Relaxed structures: InAs/Al0.875Ga0.125As0.9375Sb0.0625 on InP(001)

Each layer is strained to the substrate's lattice, and an alloy is one quasirandom cell.

A superlattice of the two layers (Al21As46Ga3In24Sb2), relaxed in r2SCAN:
96
Lattice="8.3226 0 0 0 8.3226 0 0 0 35.4412" pbc="T T T"
In 4.162 -0.001 0.773
In 8.322 -0.001 0.773
In 0.027 4.164 0.82
In 4.134 4.164 0.819
As 2.081 0 2.355
As 6.242 0.001 2.353
As 2.081 4.163 2.414
As 6.242 4.162 2.363
In 6.242 2.079 3.939
In 6.242 6.244 3.938
In 2.081 2.067 3.955
In 2.081 6.257 3.956
As 4.166 2.076 5.524
As 8.319 2.076 5.524
As 4.166 6.247 5.524
As 8.318 6.247 5.524
In 4.163 0 7.103
In 8.321 0 7.103
In 0 4.161 7.097
In 4.162 4.161 7.097
As 2.081 0 8.678
As 6.242 0 8.677
As 2.081 4.161 8.676
As 6.242 4.161 8.675
In 6.242 2.078 10.249
In 6.242 6.244 10.249
In 2.081 2.08 10.255
In 2.081 6.242 10.255
As 4.166 2.075 11.829
As 8.318 2.075 11.829
As 4.166 6.246 11.829
As 8.319 6.246 11.829
In 4.163 -0.001 13.414
In 8.322 -0.001 13.414
In 4.176 4.16 13.395
In 8.308 4.16 13.395
As 2.081 4.159 14.936
As 6.242 4.16 14.996
As 2.081 8.322 14.991
As 6.242 8.322 15
In 2.081 2.108 16.532
In 2.081 6.211 16.53
In 6.242 2.08 16.577
In 6.242 6.241 16.577
As 0.025 6.217 18.147
As 4.137 6.217 18.147
As 0.023 2.101 18.15
As 4.139 2.101 18.15
Al 0.108 8.319 19.441
Al 4.053 8.319 19.441
Al 0.011 4.161 19.53
Al 4.151 4.161 19.53
As 2.08 -0.001 20.914
Sb 6.242 0.003 20.889
As 2.081 4.161 20.909
As 6.242 4.159 20.895
Al 2.079 2.087 22.282
Al 2.079 6.235 22.282
Ga 6.243 6.16 22.343
Al 6.244 2.178 22.36
As 0.017 2.097 23.681
As 4.145 2.1 23.675
As 0.015 6.226 23.683
As 4.146 6.222 23.676
Al 8.32 -0.001 25.025
Al 0.012 4.162 25.049
Ga 4.163 8.321 25.023
Al 4.149 4.161 25.052
As 6.244 0 26.4
As 2.08 4.163 26.394
As 6.242 4.161 26.4
As 2.078 8.321 26.397
Al 2.082 2.096 27.74
Al 2.082 6.226 27.741
Al 6.24 2.08 27.763
Al 6.24 6.242 27.764
As 0.015 2.095 29.11
As 4.146 2.097 29.112
As 0.016 6.226 29.109
As 4.145 6.225 29.111
Al 0.101 8.321 30.433
Al 4.06 8.321 30.434
Al 0.008 4.162 30.507
Al 4.153 4.162 30.509
As 2.081 0.001 31.897
Sb 6.242 0.008 31.891
As 2.08 4.162 31.882
As 6.242 4.158 31.876
Al 2.081 2.093 33.264
Al 2.08 6.232 33.261
Ga 6.242 6.153 33.33
Al 6.242 2.19 33.356
As 0.023 2.105 34.644
As 4.139 2.105 34.644
As 0.02 6.219 34.643
As 4.141 6.219 34.643
